Relaxed structures: Pca21 Bi2MoO6(110) on Cmc21 Bi2GeO5(110)

1 cell of Bi2MoO6(110) on 2 of Bi2GeO5(110), with [001] along [001]; the film is strained by −2.1% and −2.8% in the plane and +1.7% along its normal. The learned potential PET-MAD placed the film on the substrate, for up to three pairs of terminations. DFT then relaxed up to 6 Å on each side of the interface, with the rest of the substrate held and the rest of the film rigid, and the same atoms of each slab alone.

The interface (64 Bi, 16 Ge, 16 Mo and 176 O atoms), relaxed in r2SCAN+rVV10:
272
Lattice="5.356 0 0 0 16.603 0 0 0 56" pbc="T T F"
Bi 4.975 4.072 7.157
Bi 4.975 12.374 7.157
O 3.476 5.552 7.532
O 3.476 13.853 7.532
O 3.787 2.497 7.741
O 3.787 10.798 7.741
O 0.701 3.326 8.768
Ge 2.99 6.582 8.845
O 3.189 8.277 8.839
O 0.701 11.627 8.768
Ge 2.99 14.884 8.845
O 3.189 16.578 8.839
Bi 5.094 1.25 8.961
Bi 5.094 9.552 8.961
O 1.252 6.256 9.15
O 1.252 14.557 9.15
Bi 2.475 3.513 10.233
O 3.907 5.916 10.243
Bi 2.475 11.814 10.233
O 3.907 14.217 10.243
Ge 0.277 6.038 10.642
Ge 0.277 14.339 10.642
O 4.147 1.88 10.759
O 4.147 10.181 10.759
O 1.452 1.786 10.957
O 1.452 10.088 10.957
O 0.794 4.546 11.334
O 0.794 12.848 11.334
O 0.457 7.396 11.692
O 0.457 15.698 11.692
Bi 2.665 0.076 11.825
Bi 2.665 8.377 11.825
Bi 5.35 2.529 12.503
O 3.13 3.69 12.537
Bi 5.35 10.83 12.503
O 3.13 11.991 12.537
O 4.139 0.833 13.395
O 4.139 9.135 13.395
O 1.461 0.799 13.494
O 3.13 6.559 13.541
O 1.461 9.1 13.494
O 3.13 14.861 13.541
Ge 2.844 4.867 13.774
Ge 2.844 13.168 13.774
Bi 0.017 7.514 14.182
Bi 0.017 15.815 14.182
O 1.132 4.69 14.279
O 1.132 12.992 14.279
O 3.81 4.366 15.208
O 3.81 12.667 15.208
Bi 2.695 1.542 15.305
Bi 2.695 9.843 15.305
Ge 0.166 4.189 15.713
Ge 0.166 12.49 15.713
O 0.452 2.497 15.946
O 0.452 10.798 15.946
O 4.139 8.257 15.993
O 4.139 16.558 15.993
O 1.461 8.222 16.092
O 1.461 16.524 16.092
O 0.452 5.366 16.95
Bi 2.695 6.513 17.044
O 0.452 13.668 16.95
Bi 2.695 14.814 17.044
Bi 0.017 0.732 17.619
Bi 0.017 9.034 17.619
O 3.13 1.878 17.713
O 3.13 10.18 17.713
O 4.139 7.324 18.571
O 4.139 15.625 18.571
O 3.13 4.748 18.717
O 1.461 7.289 18.67
O 3.13 13.049 18.717
O 1.461 15.591 18.67
Ge 2.844 3.056 18.95
Ge 2.844 11.357 18.95
Bi 0.017 5.703 19.358
Bi 0.017 14.004 19.358
O 1.132 2.879 19.455
O 1.132 11.181 19.455
O 3.81 2.554 20.384
O 3.81 10.856 20.384
Bi 2.695 8.032 20.481
Bi 2.695 16.334 20.481
Ge 0.166 2.378 20.889
Ge 0.166 10.679 20.889
O 0.452 0.685 21.122
O 0.452 8.987 21.122
O 4.139 6.446 21.169
O 4.139 14.747 21.169
O 1.461 6.411 21.268
O 1.461 14.713 21.268
O 0.45 3.556 22.123
O 0.451 11.851 22.122
Bi 2.69 4.705 22.204
Bi 2.693 12.995 22.19
Bi 0.007 7.249 22.79
Bi 0.018 15.53 22.797
O 3.128 0.059 22.909
O 3.133 8.372 22.882
O 4.135 5.513 23.748
O 4.135 13.798 23.723
O 1.466 13.759 23.812
O 3.132 2.943 23.862
O 1.479 5.466 23.858
O 3.129 11.229 23.899
Ge 2.804 1.258 24.118
Ge 2.806 9.54 24.127
Bi 5.332 3.863 24.542
Bi 5.352 12.166 24.542
O 1.081 1.099 24.555
O 1.082 9.376 24.559
O 3.768 9.006 25.544
Bi 2.707 14.549 25.506
O 3.766 0.83 25.571
Bi 2.69 6.203 25.563
Ge 0.138 0.596 26.049
O 0.392 15.479 26.046
O 0.521 7.193 26.147
Ge 0.142 8.891 26.062
O 4.117 12.995 26.341
O 1.471 4.592 26.436
O 4.122 4.612 26.368
O 1.455 12.952 26.368
O 0.421 10.257 27.096
O 0.533 1.867 27.154
Bi 2.736 11.336 27.346
Bi 2.693 2.955 27.369
Bi 0.169 13.819 27.91
Bi 0.138 5.429 27.985
O 2.371 14.898 27.983
O 4.491 8.123 28.241
O 2.418 6.42 28.313
O 4.468 16.515 28.266
O 1.421 12.138 28.934
O 4.059 3.713 29.018
O 1.407 3.763 28.99
O 2.396 9.582 29.04
O 4.088 12.066 29.015
Mo 3.011 16.134 29.13
Mo 3.03 7.896 29.154
O 2.417 1.218 29.41
Bi 0.205 10.468 29.695
Bi 0.176 2.145 29.869
O 1.058 15.623 30.116
O 1.082 7.711 30.273
O 3.662 15.396 30.608
Bi 2.899 4.466 30.727
O 3.683 7.55 30.772
O 5.107 5.379 30.9
Bi 2.916 12.673 30.858
O 5.202 13.524 31.429
O 1.419 11.062 31.532
O 1.4 2.864 31.639
O 4.117 11.03 31.636
O 4.046 2.878 31.656
Mo 0.273 6.964 31.655
Mo 0.255 15.311 31.66
O 5.087 0.425 32.055
Bi 2.89 1.235 32.55
O 1.659 6.356 32.583
O 5.203 8.47 32.629
Bi 2.91 9.44 32.699
O 1.637 15.196 32.761
Bi 0.241 11.866 33.226
O 4.335 6.128 33.289
Bi 0.222 3.525 33.425
O 2.515 12.839 33.355
O 4.323 14.938 33.439
O 2.416 4.328 34.008
O 1.401 1.869 34.307
O 4.068 1.904 34.257
Mo 2.928 6.06 34.348
O 1.446 10.281 34.285
O 4.115 10.252 34.346
Mo 2.92 14.357 34.338
O 2.499 7.837 34.512
Bi 0.231 8.658 35.116
O 2.427 15.941 35.144
Bi 0.194 0.285 35.291
O 1.03 13.753 35.298
O 1.032 5.995 35.484
O 3.704 13.611 35.752
Bi 2.865 2.709 35.937
O 3.712 5.857 35.936
O 5.106 3.66 36.086
Bi 2.904 10.94 36.112
O 5.179 11.767 36.718
O 4.077 1.126 36.925
Mo 0.244 5.24 36.89
O 1.438 9.349 36.884
O 4.125 9.318 36.948
Mo 0.248 13.541 36.885
O 1.39 1.093 36.972
O 5.088 15.276 37.224
O 1.62 4.66 37.84
Bi 2.873 16.102 37.778
O 5.173 6.742 37.866
Bi 2.911 7.728 37.945
O 1.627 13.486 37.994
O 4.308 4.414 38.515
Bi 0.228 10.164 38.559
O 2.496 11.151 38.64
Bi 0.19 1.789 38.722
O 4.299 13.239 38.67
O 2.416 2.623 39.282
O 4.068 0.2 39.531
O 1.401 0.165 39.581
Mo 2.928 4.356 39.622
O 4.115 8.547 39.62
O 1.446 8.576 39.559
Mo 2.92 12.652 39.612
O 2.499 6.132 39.786
Bi 0.231 6.953 40.39
O 2.427 14.236 40.418
O 1.03 12.049 40.572
Bi 0.194 15.183 40.565
O 1.032 4.29 40.758
O 3.704 11.906 41.025
Bi 2.865 1.004 41.211
O 3.712 4.152 41.209
O 5.106 1.956 41.36
Bi 2.904 9.236 41.386
O 5.179 10.062 41.992
Mo 0.244 3.536 42.164
O 1.438 7.645 42.158
O 4.125 7.613 42.222
Mo 0.248 11.836 42.159
O 1.39 15.992 42.246
O 4.077 16.024 42.198
O 5.088 13.571 42.497
O 1.62 2.956 43.114
O 5.173 5.038 43.139
Bi 2.873 14.397 43.052
Bi 2.913 6.077 43.222
O 1.541 11.773 43.369
O 4.309 2.638 43.787
O 2.523 9.377 43.759
Bi 0.244 8.456 43.862
O 4.191 11.571 43.924
Bi 0.161 0.04 44.006
O 2.325 1.002 44.752
O 4.065 15.076 44.811
Mo 2.937 2.703 44.891
O 2.524 4.46 44.91
O 1.469 6.93 44.937
Mo 2.95 10.745 44.874
O 1.391 15.035 44.862
O 4.112 6.869 44.967
Bi 0.29 5.166 45.692
O 1.125 9.935 45.771
Bi 0.159 13.46 45.897
O 3.895 9.835 46.02
O 2.462 12.176 46.047
O 1.19 2.862 46.37
O 3.808 2.768 46.508
Bi 2.79 15.764 46.59
O 5.088 0.324 46.735
Bi 2.953 7.272 46.762
O 1.676 5.573 47.313
Mo 0.417 9.997 47.447
O 4.074 14.182 47.391
O 4.254 5.588 47.491
O 1.44 14.192 47.463
Mo 0.444 1.732 47.58
O 4.929 11.583 47.788
O 5.082 8.474 47.928
Bi 3.017 4.04 48.144
Bi 2.825 12.624 48.129
O 1.859 1.116 48.374
O 1.877 10.147 48.383
O 4.94 2.645 48.831

The strained slab of Pca21 Bi2MoO6(110) alone (32 Bi, 16 Mo and 96 O atoms), relaxed in r2SCAN+rVV10:
144
Lattice="5.356 0 0 0 16.603 0 0 0 34.56" pbc="T T F"
O 2.076 15.596 6.648
O 4.43 0.386 7.113
O 4.547 7.722 7.191
Bi 0.15 5.279 7.437
Bi 0.198 13.841 7.467
O 2.405 9.434 7.645
O 2.223 6.338 7.785
Mo 3.073 16.266 7.907
O 4.11 3.726 8.117
Mo 3.088 7.909 8.126
O 1.393 3.727 8.184
O 1.483 12.317 8.156
O 4.269 12.258 8.204
Bi 0.241 10.6 8.831
O 3.941 14.914 8.845
O 2.417 0.974 8.95
Bi 0.097 2.15 8.988
O 1.209 15.104 9.073
O 5.138 5.74 9.526
O 1.228 8.08 9.563
Bi 2.826 4.437 9.684
O 3.806 7.982 9.801
Bi 2.926 12.733 9.855
O 1.42 11.029 10.621
O 4.133 10.975 10.624
O 5.159 13.461 10.629
Mo 0.291 15.186 10.647
O 4.9 0.215 10.683
O 4.07 2.876 10.72
Mo 0.27 7.165 10.692
O 1.372 2.852 10.783
Bi 2.825 1.279 11.566
O 1.512 6.336 11.646
Bi 2.919 9.44 11.714
O 5.196 8.532 11.811
O 1.615 15.303 11.792
O 4.22 6.136 12.219
Bi 0.226 11.812 12.359
O 2.462 12.866 12.458
O 4.285 14.983 12.47
Bi 0.196 3.542 12.553
O 2.408 4.334 13.082
O 4.06 1.911 13.331
O 1.394 1.875 13.381
Mo 2.92 6.067 13.422
O 1.438 10.287 13.359
O 4.107 10.258 13.42
Mo 2.912 14.364 13.412
O 2.492 7.843 13.586
Bi 0.223 8.664 14.19
O 2.419 15.947 14.218
Bi 0.186 0.291 14.365
O 1.023 13.76 14.372
O 1.024 6.001 14.558
O 3.697 13.617 14.826
Bi 2.857 2.716 15.011
O 3.704 5.864 15.01
O 5.098 3.667 15.16
Bi 2.897 10.947 15.186
O 5.172 11.773 15.792
O 1.382 1.1 16.046
O 4.07 1.132 15.999
Mo 0.236 5.247 15.964
O 4.118 9.325 16.022
O 1.431 9.356 15.958
Mo 0.24 13.547 15.959
O 5.08 15.282 16.297
O 1.613 4.667 16.914
O 5.165 6.749 16.94
Bi 2.865 16.108 16.852
Bi 2.904 7.734 17.019
O 1.619 13.492 17.067
O 4.301 4.42 17.589
Bi 0.22 10.17 17.633
O 2.488 11.157 17.714
O 4.291 13.245 17.744
Bi 0.182 1.796 17.796
O 2.408 2.629 18.355
O 4.06 0.206 18.605
O 1.438 8.583 18.633
O 1.394 0.171 18.655
Mo 2.92 4.362 18.696
O 4.107 8.553 18.694
Mo 2.912 12.659 18.686
O 2.492 6.138 18.86
Bi 0.223 6.96 19.464
O 2.419 14.243 19.492
O 1.023 12.055 19.646
Bi 0.186 15.19 19.639
O 1.024 4.297 19.832
O 3.697 11.912 20.099
Bi 2.857 1.011 20.285
O 3.704 4.159 20.283
O 5.098 1.962 20.434
Bi 2.897 9.242 20.46
O 5.172 10.068 21.065
Mo 0.236 3.542 21.238
O 1.431 7.651 21.232
Mo 0.24 11.843 21.233
O 4.118 7.62 21.296
O 1.382 15.998 21.32
O 4.07 16.03 21.272
O 5.08 13.577 21.571
Bi 2.865 14.403 22.126
O 1.613 2.962 22.188
O 5.165 5.044 22.213
Bi 2.905 6.084 22.296
O 1.534 11.78 22.443
O 2.515 9.384 22.833
O 4.301 2.645 22.861
Bi 0.236 8.462 22.936
O 4.183 11.578 22.998
Bi 0.153 0.046 23.08
O 2.317 1.009 23.826
Mo 2.942 10.751 23.948
O 1.383 15.041 23.936
O 4.057 15.082 23.885
Mo 2.93 2.709 23.965
O 2.516 4.466 23.985
O 1.462 6.936 24.011
O 4.104 6.875 24.041
Bi 0.282 5.172 24.766
O 1.117 9.942 24.845
Bi 0.151 13.467 24.971
O 3.887 9.842 25.094
O 2.454 12.182 25.121
O 1.183 2.869 25.444
O 3.8 2.774 25.582
Bi 2.783 15.771 25.664
O 5.08 0.331 25.809
Bi 2.945 7.279 25.836
O 1.668 5.58 26.387
Mo 0.409 10.003 26.521
O 1.432 14.198 26.537
O 4.067 14.188 26.465
O 4.247 5.594 26.565
Mo 0.436 1.739 26.654
O 4.922 11.59 26.862
O 5.074 8.481 27.002
Bi 3.01 4.046 27.218
Bi 2.818 12.631 27.203
O 1.852 1.122 27.448
O 1.87 10.153 27.457
O 4.932 2.652 27.905

The interface (64 Bi, 16 Ge, 16 Mo and 176 O atoms), relaxed in r2SCAN+rVV10:
272
Lattice="5.356 0 0 0 16.603 0 0 0 56" pbc="T T F"
Bi 4.975 4.072 7.021
Bi 4.975 12.374 7.021
O 3.476 5.552 7.396
O 3.476 13.853 7.396
O 3.787 2.497 7.605
O 3.787 10.798 7.605
O 0.701 3.326 8.632
O 0.701 11.627 8.632
Ge 2.99 6.582 8.709
O 3.189 8.277 8.703
Ge 2.99 14.884 8.709
O 3.189 16.578 8.703
Bi 5.094 1.25 8.826
Bi 5.094 9.552 8.826
O 1.252 6.256 9.014
O 1.252 14.557 9.014
Bi 2.475 3.513 10.098
O 3.907 5.916 10.107
Bi 2.475 11.814 10.098
O 3.907 14.217 10.107
Ge 0.277 6.038 10.506
Ge 0.277 14.339 10.506
O 4.147 1.88 10.623
O 4.147 10.181 10.623
O 1.452 1.786 10.821
O 1.452 10.088 10.821
O 0.794 4.546 11.198
O 0.794 12.848 11.198
O 0.457 7.396 11.556
O 0.457 15.698 11.556
Bi 2.665 0.076 11.689
Bi 2.665 8.377 11.689
Bi 5.35 2.529 12.367
O 3.13 3.69 12.401
Bi 5.35 10.83 12.367
O 3.13 11.991 12.401
O 4.139 0.833 13.26
O 4.139 9.135 13.26
O 1.461 0.799 13.358
O 3.13 6.559 13.405
O 1.461 9.1 13.358
O 3.13 14.861 13.405
Ge 2.844 4.867 13.639
Ge 2.844 13.168 13.639
Bi 0.017 7.514 14.047
Bi 0.017 15.815 14.047
O 1.132 4.69 14.144
O 1.132 12.992 14.144
O 3.81 4.366 15.072
O 3.81 12.667 15.072
Bi 2.695 1.542 15.169
Bi 2.695 9.843 15.169
Ge 0.166 4.189 15.577
Ge 0.166 12.49 15.577
O 0.452 2.497 15.81
O 0.452 10.798 15.81
O 4.139 8.257 15.857
O 4.139 16.558 15.857
O 1.461 8.222 15.956
O 1.461 16.524 15.956
O 0.452 5.366 16.814
O 0.452 13.668 16.814
Bi 2.695 6.513 16.908
Bi 2.695 14.814 16.908
Bi 0.017 0.732 17.483
Bi 0.017 9.034 17.483
O 3.13 1.878 17.577
O 3.13 10.18 17.577
O 4.139 7.324 18.436
O 4.139 15.625 18.436
O 1.461 7.289 18.534
O 1.461 15.591 18.534
O 3.13 4.748 18.581
O 3.13 13.049 18.581
Ge 2.844 3.056 18.814
Ge 2.844 11.357 18.814
Bi 0.017 5.703 19.223
Bi 0.017 14.004 19.223
O 1.132 2.879 19.32
O 1.132 11.181 19.32
O 3.81 2.554 20.248
O 3.81 10.856 20.248
Bi 2.695 8.032 20.345
Bi 2.695 16.334 20.345
Ge 0.166 2.378 20.753
Ge 0.166 10.679 20.753
O 0.452 0.685 20.986
O 4.139 6.446 21.033
O 0.452 8.987 20.986
O 4.139 14.747 21.033
O 1.461 6.411 21.132
O 1.461 14.713 21.132
O 0.454 3.56 21.982
O 0.448 11.846 21.994
Bi 2.703 4.709 22.062
Bi 2.684 13.004 22.055
Bi 0.01 7.258 22.644
O 3.14 8.371 22.69
Bi 0.007 15.532 22.672
O 3.157 0.059 22.761
O 4.157 5.5 23.61
O 4.118 13.802 23.601
O 3.143 2.962 23.668
O 1.508 5.465 23.746
O 1.467 13.748 23.696
O 3.151 11.213 23.753
Ge 2.837 1.277 23.955
Ge 2.824 9.519 23.954
O 1.135 1.078 24.429
Bi 5.345 3.839 24.379
O 1.109 9.352 24.393
Bi 5.309 12.136 24.41
O 3.825 8.921 25.306
O 3.861 0.967 25.379
Bi 2.718 6.16 25.446
Bi 2.665 14.535 25.373
Ge 0.171 0.57 25.928
Ge 0.165 8.866 25.919
O 0.34 15.442 25.856
O 0.684 7.208 26.07
O 4.195 4.537 26.248
O 4.05 12.95 26.211
O 1.528 4.534 26.343
O 1.437 12.937 26.271
O 0.404 10.31 26.86
O 0.717 1.74 27.081
Bi 2.616 11.27 27.216
Bi 2.735 2.906 27.254
O 4.219 0.069 27.831
O 4.35 8.201 27.819
Bi 0.089 13.752 27.768
Bi 0.154 5.327 27.908
O 2.14 14.998 27.917
O 2.514 6.299 28.465
O 2.171 9.429 28.806
O 1.371 12.117 28.834
O 1.428 3.699 28.903
O 4.101 3.689 28.931
Mo 3.1 7.912 28.995
O 3.998 12.016 28.953
Mo 3.043 16.114 28.983
O 2.456 1.096 29.617
Bi 0.135 10.475 29.674
Bi 0.184 2.116 29.872
O 4.099 15.17 30.055
O 4.076 8.009 30.482
O 1.519 15.355 30.496
Bi 2.913 4.496 30.589
O 5.052 5.554 30.557
O 1.509 7.59 30.619
Bi 2.901 12.658 30.774
O 5.151 13.406 31.408
O 1.385 10.996 31.457
O 1.4 2.862 31.593
O 4.069 2.909 31.571
Mo 0.221 6.948 31.636
O 4.057 10.964 31.558
O 5.075 0.382 31.737
Mo 0.203 15.203 31.654
Bi 2.908 1.234 32.426
O 3.724 6.252 32.629
O 5.18 8.443 32.64
Bi 2.876 9.373 32.616
O 3.701 15.121 32.82
O 1.074 6.053 32.926
Bi 0.197 11.79 33.185
O 1.028 15.021 33.221
Bi 0.248 3.486 33.422
O 2.403 12.76 33.361
O 2.484 4.255 34.017
O 1.43 1.807 34.247
O 4.099 1.838 34.184
Mo 2.908 6.03 34.184
O 1.382 10.218 34.224
Mo 2.904 14.332 34.19
O 4.05 10.185 34.272
O 2.393 7.764 34.523
Bi 0.178 8.59 35.078
O 4.281 13.752 35.139
Bi 0.216 0.217 35.244
O 2.477 15.834 35.165
O 4.288 5.974 35.293
O 1.613 13.505 35.814
Bi 2.888 2.653 35.858
O 5.156 3.639 35.94
O 1.603 5.728 35.969
Bi 2.85 10.881 36.022
O 5.076 11.714 36.581
O 1.372 9.291 36.83
O 1.419 1.036 36.919
O 4.106 1.065 36.858
Mo 0.224 5.141 36.912
O 4.062 9.256 36.881
Mo 0.232 13.447 36.922
O 5.16 15.224 37.086
O 5.087 6.725 37.717
Bi 2.892 16.045 37.689
O 3.691 4.537 37.872
Bi 2.854 7.672 37.864
O 3.692 13.382 38.058
O 1.009 4.395 38.325
Bi 0.169 10.096 38.51
O 1.016 13.244 38.509
Bi 0.209 1.724 38.685
O 2.41 11.047 38.659
O 2.484 2.551 39.291
O 1.43 0.102 39.521
O 4.099 0.134 39.458
Mo 2.908 4.325 39.458
O 1.382 8.513 39.498
O 4.05 8.48 39.545
Mo 2.904 12.627 39.464
O 2.393 6.06 39.797
Bi 0.178 6.886 40.352
O 4.281 12.047 40.413
O 2.477 14.129 40.439
Bi 0.216 15.115 40.518
O 4.288 4.27 40.567
Bi 2.888 0.948 41.132
O 1.613 11.801 41.088
O 5.156 1.935 41.214
O 1.603 4.023 41.243
Bi 2.85 9.176 41.295
O 5.076 10.01 41.855
O 1.372 7.587 42.104
O 4.106 15.963 42.132
Mo 0.224 3.437 42.186
O 4.062 7.552 42.154
Mo 0.232 11.743 42.195
O 1.419 15.934 42.193
O 5.16 13.519 42.359
O 5.087 5.02 42.991
Bi 2.892 14.34 42.963
O 3.678 2.717 43.082
Bi 2.854 5.967 43.138
O 1.017 2.673 43.573
O 3.761 11.684 43.611
O 2.472 9.295 43.69
Bi 0.191 8.387 43.793
O 1.069 11.534 43.757
Bi 0.199 0.006 43.989
Mo 2.958 2.628 44.7
O 2.33 0.921 44.843
O 1.439 6.826 44.813
Mo 2.846 10.697 44.776
O 1.403 14.974 44.829
O 4.057 15.041 44.771
O 2.496 4.367 44.939
O 4.102 6.783 44.87
Bi 0.181 5.092 45.619
O 4.398 2.55 45.698
O 4.087 9.932 45.734
O 1.304 9.559 45.895
Bi 0.141 13.371 45.853
O 2.344 11.997 46.091
Bi 2.759 15.684 46.512
Bi 2.827 7.262 46.597
O 5.31 0.244 46.654
O 1.61 2.878 46.85
O 3.979 5.436 47.291
O 1.383 5.739 47.329
O 4.045 14.1 47.322
Mo 0.395 9.925 47.445
O 1.433 14.113 47.4
Mo 0.326 1.706 47.596
O 4.931 11.557 47.655
O 4.863 8.524 47.942
Bi 2.824 12.558 48.103
O 4.323 2.583 48.343
Bi 2.631 4.226 48.296
O 1.736 10.066 48.537
O 1.228 1.123 48.919

The strained slab of Pca21 Bi2MoO6(110) alone (32 Bi, 16 Mo and 96 O atoms), relaxed in r2SCAN+rVV10:
144
Lattice="5.356 0 0 0 16.603 0 0 0 34.56" pbc="T T F"
O 3.855 0.054 6.53
O 4.391 7.673 6.934
O 1.593 15.214 7.126
Bi 5.292 13.564 7.176
Bi 0.121 5.219 7.354
O 2.173 9.25 7.507
O 2.202 6.228 7.802
Mo 2.963 16.087 7.864
Mo 3.044 7.847 8.018
O 1.335 3.68 8.146
O 4.082 3.67 8.067
O 4.04 12.056 8.135
O 1.277 12.352 8.182
O 4.252 14.921 8.606
O 2.615 0.947 8.813
Bi 0.121 10.526 8.868
Bi 0.05 2.092 8.961
O 4.978 5.8 9.361
Bi 2.787 4.396 9.611
O 3.955 8.231 9.567
O 1.399 7.842 9.729
Bi 2.838 12.698 9.85
O 1.7 15.242 9.762
O 5.155 13.415 10.504
O 4.966 0.253 10.622
O 4.056 2.805 10.636
O 4.085 10.949 10.633
O 1.399 10.989 10.597
O 1.352 2.742 10.696
Mo 0.139 7.091 10.674
Mo 0.254 15.152 10.752
Bi 2.857 1.165 11.482
O 3.708 6.259 11.711
Bi 2.852 9.382 11.658
O 1.033 6.092 11.849
O 5.133 8.5 11.756
O 3.668 15.085 11.885
Bi 0.155 11.78 12.335
O 0.976 15.076 12.369
Bi 0.198 3.45 12.508
O 2.343 12.767 12.482
O 2.453 4.263 13.104
O 1.399 1.815 13.334
O 4.068 1.846 13.27
Mo 2.877 6.037 13.271
O 1.351 10.225 13.311
Mo 2.873 14.34 13.277
O 4.019 10.193 13.358
O 2.362 7.772 13.61
Bi 0.147 8.598 14.165
O 4.25 13.76 14.226
Bi 0.185 0.224 14.331
O 2.446 15.842 14.252
O 4.257 5.982 14.38
Bi 2.857 2.66 14.945
O 1.582 13.513 14.901
O 5.125 3.647 15.026
O 1.572 5.735 15.056
Bi 2.819 10.889 15.108
O 5.045 11.722 15.668
O 4.075 1.073 15.945
O 1.341 9.299 15.917
O 1.389 1.044 16.006
Mo 0.193 5.149 15.999
O 4.031 9.264 15.967
Mo 0.201 13.455 16.008
O 5.129 15.231 16.172
O 5.056 6.733 16.804
Bi 2.861 16.053 16.776
O 3.66 4.545 16.959
Bi 2.823 7.68 16.951
O 3.661 13.39 17.145
O 0.978 4.402 17.412
Bi 0.138 10.104 17.597
O 0.985 13.252 17.596
O 2.379 11.055 17.746
Bi 0.178 1.732 17.772
O 2.453 2.559 18.378
O 4.068 0.141 18.544
Mo 2.877 4.333 18.545
O 1.399 0.11 18.608
O 1.351 8.521 18.585
O 4.019 8.488 18.632
Mo 2.873 12.635 18.55
O 2.362 6.067 18.884
Bi 0.147 6.893 19.439
O 4.25 12.055 19.5
O 2.446 14.137 19.526
Bi 0.185 15.123 19.605
O 4.257 4.277 19.654
Bi 2.857 0.956 20.219
O 1.582 11.809 20.175
O 5.125 1.942 20.3
O 1.572 4.031 20.33
Bi 2.819 9.184 20.382
O 5.045 10.018 20.942
O 1.341 7.595 21.191
O 4.031 7.559 21.241
O 4.075 15.971 21.219
Mo 0.193 3.444 21.272
Mo 0.201 11.751 21.282
O 1.389 15.942 21.28
O 5.129 13.527 21.446
Bi 2.861 14.348 22.05
O 5.056 5.028 22.078
O 3.647 2.724 22.169
Bi 2.823 5.975 22.225
O 0.986 2.681 22.66
O 3.73 11.692 22.697
O 2.441 9.303 22.776
O 1.038 11.542 22.843
Bi 0.16 8.395 22.88
Bi 0.169 0.014 23.076
Mo 2.927 2.636 23.787
O 2.299 0.929 23.93
O 1.408 6.834 23.9
Mo 2.815 10.705 23.863
O 1.372 14.982 23.916
O 4.026 15.049 23.858
O 2.465 4.375 24.026
O 4.071 6.791 23.956
Bi 0.15 5.099 24.706
O 4.367 2.558 24.784
O 4.056 9.939 24.821
Bi 0.111 13.379 24.94
O 1.273 9.567 24.982
O 2.313 12.005 25.177
Bi 2.729 15.692 25.598
O 5.279 0.252 25.741
Bi 2.796 7.27 25.684
O 1.579 2.885 25.937
O 3.948 5.444 26.377
O 1.353 5.747 26.416
O 4.014 14.108 26.409
Mo 0.364 9.933 26.532
O 1.402 14.12 26.486
Mo 0.295 1.714 26.683
O 4.9 11.565 26.741
O 4.832 8.532 27.028
Bi 2.793 12.566 27.19
O 4.292 2.591 27.429
Bi 2.6 4.233 27.383
O 1.705 10.074 27.624
O 1.197 1.131 28.005
